Relaxed structures: Im-3m Na(110) on P21212 Pd7Se4(100)

9 cells of Na(110) on 2 of Pd7Se4(100), with [1-12] along [010]; the film is strained by +0.5% and −2.2% in the plane and +0.9% along its normal. The learned potential PET-MAD placed the film on the substrate, for up to three pairs of terminations. DFT then relaxed up to 6 Å on each side of the interface, with the rest of the substrate held and the rest of the film rigid, and the same atoms of each slab alone.

The interface (Na36Pd56Se32), relaxed in r2SCAN+rVV10:
124
Lattice="0 10.2983 0 -10.6299 0 0 0 0 38.4" pbc="T T F"
Se -9.733 3.113 7.542
Se -4.418 3.113 7.542
Pd -10.04 9.472 7.638
Pd -4.725 9.472 7.638
Pd -6.117 1.491 8.028
Pd -0.802 1.491 8.028
Pd -8.014 7.507 8.403
Pd -2.699 7.507 8.403
Se -7.916 10.167 8.488
Se -2.601 10.167 8.488
Se -7.079 5.248 8.721
Se -1.764 5.248 8.721
Pd -9.85 5.198 8.832
Pd -4.535 5.198 8.832
Pd -8.054 2.922 9.264
Pd -2.739 2.922 9.264
Pd -6.212 8.997 9.777
Pd -0.897 8.997 9.777
Pd -9.691 0.858 10.012
Pd -4.376 0.858 10.012
Se -9.76 7.422 10.088
Se -4.445 7.422 10.088
Se -6.31 2.204 10.914
Se -0.995 2.204 10.914
Pd -6.249 5.978 10.955
Pd -0.934 5.978 10.955
Pd -9.834 3.746 11.317
Pd -4.519 3.746 11.317
Pd -7.988 8.029 11.66
Pd -2.673 8.029 11.66
Se -8.872 0.046 12.211
Pd -6.232 0.037 12.236
Se -3.557 0.046 12.211
Pd -0.917 0.037 12.236
Se -8.048 5.055 12.264
Se -2.733 5.055 12.264
Pd -7.938 2.328 12.815
Pd -2.623 2.328 12.815
Pd -9.768 6.515 13.094
Pd -4.454 6.515 13.094
Se -6.292 8.031 13.432
Se -0.977 8.031 13.432
Pd -6.107 4.296 13.529
Pd -0.792 4.296 13.529
Pd -9.838 9.445 14.383
Pd -4.523 9.445 14.383
Se -9.652 2.882 14.48
Se -4.338 2.882 14.48
Pd -6.176 1.366 14.819
Pd -0.861 1.366 14.819
Pd -8.007 7.477 15.098
Pd -2.692 7.477 15.098
Se -2.525 10.133 15.615
Se -7.893 10.174 15.623
Pd -9.715 5.205 15.727
Se -7.046 5.197 15.695
Pd -4.387 5.205 15.688
Se -1.691 5.21 15.73
Pd -8.033 2.912 16.276
Pd -2.655 2.902 16.253
Pd -0.756 8.83 16.617
Pd -6.096 8.86 16.575
Pd -4.326 0.829 16.853
Pd -9.733 0.861 16.872
Se -4.257 7.378 17.046
Se -9.534 7.351 17.093
Se -6.122 2.287 17.638
Se -0.859 2.3 17.815
Pd -6.146 5.982 17.916
Pd -0.818 5.986 17.994
Pd -4.405 3.814 18.199
Pd -9.732 3.827 18.391
Pd -2.509 8.009 18.727
Pd -7.764 8.055 18.726
Pd -6.143 0.15 18.887
Pd -0.894 0.089 18.988
Se -3.494 0.133 19.132
Se -8.741 0.179 19.055
Se -7.865 4.995 19.425
Se -2.761 5.099 19.402
Pd -7.724 2.369 19.594
Pd -2.589 2.372 19.668
Pd -4.578 6.661 19.991
Pd -9.619 6.569 20.067
Pd -5.779 4.18 20.514
Se -0.707 8.312 20.518
Se -6.043 8.567 20.544
Pd -0.719 4.538 20.579
Na -10.461 1.922 20.777
Na -5.488 1.343 21.336
Na -8.732 9.248 21.566
Na -2.361 10.286 21.782
Na -6.946 6.402 21.906
Na -2.775 6.92 21.925
Na -8.327 3.651 22.089
Na -3.142 3.714 22.106
Na -10.479 6.332 22.697
Na -0.041 1.766 24.597
Na -5.596 4.708 24.583
Na -4.793 8.401 24.589
Na -7.133 1.42 24.844
Na -3.555 1.482 25.012
Na -1.179 8.645 24.997
Na -2.068 5.063 25.14
Na -8.287 8.321 25.086
Na -9.077 4.908 25.282
Na -8.177 3.234 27.861
Na -4.634 3.234 27.861
Na -1.091 3.234 27.861
Na -10.539 6.667 27.861
Na -6.996 6.667 27.861
Na -3.453 6.667 27.861
Na -9.358 10.099 27.861
Na -5.815 10.099 27.861
Na -2.272 10.099 27.861
Na -10.539 1.522 30.844
Na -6.996 1.522 30.844
Na -3.453 1.522 30.844
Na -9.358 4.954 30.844
Na -5.815 4.954 30.844
Na -2.271 4.954 30.844
Na -8.177 8.387 30.844
Na -4.634 8.387 30.844
Na -1.09 8.387 30.844

The strained slab of Im-3m Na(110) alone (Na36), relaxed in r2SCAN+rVV10:
36
Lattice="0 10.2983 0 -10.6299 0 0 0 0 22.4" pbc="T T F"
Na -8.192 3.231 6.724
Na -4.649 3.231 6.724
Na -1.106 3.231 6.724
Na -10.554 6.663 6.724
Na -7.011 6.663 6.724
Na -3.468 6.663 6.724
Na -9.373 10.096 6.724
Na -5.83 10.096 6.724
Na -2.287 10.096 6.724
Na -10.554 1.514 9.71
Na -7.011 1.514 9.71
Na -3.468 1.514 9.71
Na -9.373 4.947 9.71
Na -5.83 4.947 9.71
Na -2.287 4.947 9.71
Na -8.192 8.38 9.71
Na -4.649 8.38 9.71
Na -1.106 8.38 9.71
Na -8.191 3.225 12.693
Na -4.648 3.225 12.693
Na -1.105 3.225 12.693
Na -10.553 6.658 12.693
Na -7.01 6.658 12.693
Na -3.467 6.658 12.693
Na -9.372 10.091 12.693
Na -5.829 10.091 12.693
Na -2.286 10.091 12.693
Na -10.553 1.513 15.675
Na -7.01 1.513 15.675
Na -3.467 1.513 15.675
Na -9.372 4.946 15.675
Na -5.829 4.946 15.675
Na -2.285 4.946 15.675
Na -8.191 8.378 15.675
Na -4.648 8.378 15.675
Na -1.104 8.378 15.675

The interface (Na36Pd56Se32), relaxed in r2SCAN+rVV10:
124
Lattice="0 10.2983 0 -10.6299 0 0 0 0 38.4" pbc="T T F"
Pd -6.581 3.692 7.264
Pd -1.266 3.692 7.264
Se -9.395 3.142 7.547
Se -4.08 3.142 7.547
Pd -5.672 1.342 8.146
Pd -0.357 1.342 8.146
Pd -9.623 9.263 8.269
Pd -4.308 9.263 8.269
Pd -7.809 7.279 8.7
Pd -2.494 7.279 8.7
Se -7.725 0.236 8.903
Se -2.41 0.236 8.903
Pd -9.73 5.132 9.061
Pd -4.415 5.132 9.061
Se -6.952 5.098 9.16
Se -1.637 5.098 9.16
Pd -7.917 2.772 9.57
Pd -2.602 2.772 9.57
Pd -6.272 9.031 10.072
Pd -0.958 9.031 10.072
Se -9.697 7.483 10.222
Se -4.382 7.483 10.222
Pd -9.722 0.888 10.443
Pd -4.407 0.888 10.443
Pd -6.092 6.044 11.28
Pd -0.777 6.044 11.28
Se -6.27 2.241 11.354
Se -0.956 2.241 11.354
Pd -9.761 3.783 11.659
Pd -4.446 3.783 11.659
Pd -8.006 7.991 11.963
Pd -2.691 7.991 11.963
Se -8.88 0 12.568
Pd -6.254 0 12.568
Se -3.565 0 12.568
Pd -0.939 0 12.568
Se -7.975 5.149 12.568
Se -2.66 5.149 12.568
Pd -7.938 2.328 13.173
Pd -2.623 2.328 13.173
Pd -9.768 6.515 13.452
Pd -4.454 6.515 13.452
Se -6.292 8.031 13.79
Se -0.977 8.031 13.79
Pd -6.107 4.296 13.887
Pd -0.792 4.296 13.887
Pd -9.838 9.445 14.741
Pd -4.523 9.445 14.741
Se -9.652 2.882 14.839
Se -4.338 2.882 14.839
Pd -6.176 1.366 15.177
Pd -0.861 1.366 15.177
Pd -8.007 7.497 15.506
Pd -2.693 7.495 15.505
Pd -9.719 5.226 16.024
Pd -4.412 5.233 16.02
Se -7.926 10.222 16.024
Se -2.593 10.215 15.999
Se -7.032 5.213 16.103
Se -1.724 5.209 16.059
Pd -7.973 2.878 16.582
Pd -2.611 2.887 16.584
Pd -6.133 8.918 16.968
Pd -0.784 8.918 16.953
Pd -4.432 0.904 17.25
Pd -9.712 0.899 17.338
Se -9.607 7.364 17.41
Se -4.327 7.37 17.4
Se -6.218 2.331 18.176
Se -0.806 2.398 18.193
Pd -0.878 5.958 18.299
Pd -6.132 5.919 18.402
Pd -4.386 3.841 18.458
Pd -9.618 3.967 18.537
Pd -7.824 7.968 19.038
Pd -2.507 8.032 18.985
Pd -0.914 0.139 19.342
Se -3.51 0.129 19.42
Pd -6.188 0.154 19.414
Se -8.81 0.063 19.611
Se -2.669 4.931 19.799
Pd -2.718 2.342 19.995
Pd -8.062 2.355 20.064
Se -7.818 4.925 20.072
Pd -9.821 6.364 20.332
Pd -4.394 6.59 20.359
Se -6.091 8.35 20.841
Se -0.773 8.275 20.819
Na -5.398 3.314 20.934
Na -0.334 3.652 20.882
Na -3.447 9.082 21.838
Na -10.573 0.607 21.961
Na -8.724 8.115 22.088
Na -6.888 0.588 22.183
Na -1.989 6.161 22.22
Na -6.088 6.064 22.485
Na -8.539 3.931 22.673
Na -2.922 2.382 23.114
Na -0.189 6.026 25.148
Na -5.238 9.116 25.103
Na -1.674 9.406 25.129
Na -10.367 2.499 25.24
Na -6.24 2.515 25.196
Na -3.813 5.603 25.284
Na -8.747 9.541 25.378
Na -7.468 5.967 25.553
Na -7.538 0.773 28.18
Na -3.995 0.773 28.18
Na -0.452 0.773 28.18
Na -8.719 4.206 28.18
Na -5.176 4.206 28.18
Na -1.633 4.206 28.18
Na -9.9 7.639 28.18
Na -6.357 7.639 28.18
Na -2.814 7.639 28.18
Na -9.901 2.494 31.163
Na -6.357 2.494 31.163
Na -2.814 2.494 31.163
Na -7.539 5.927 31.163
Na -3.995 5.927 31.163
Na -0.452 5.927 31.163
Na -8.72 9.359 31.163
Na -5.176 9.359 31.163
Na -1.633 9.359 31.163
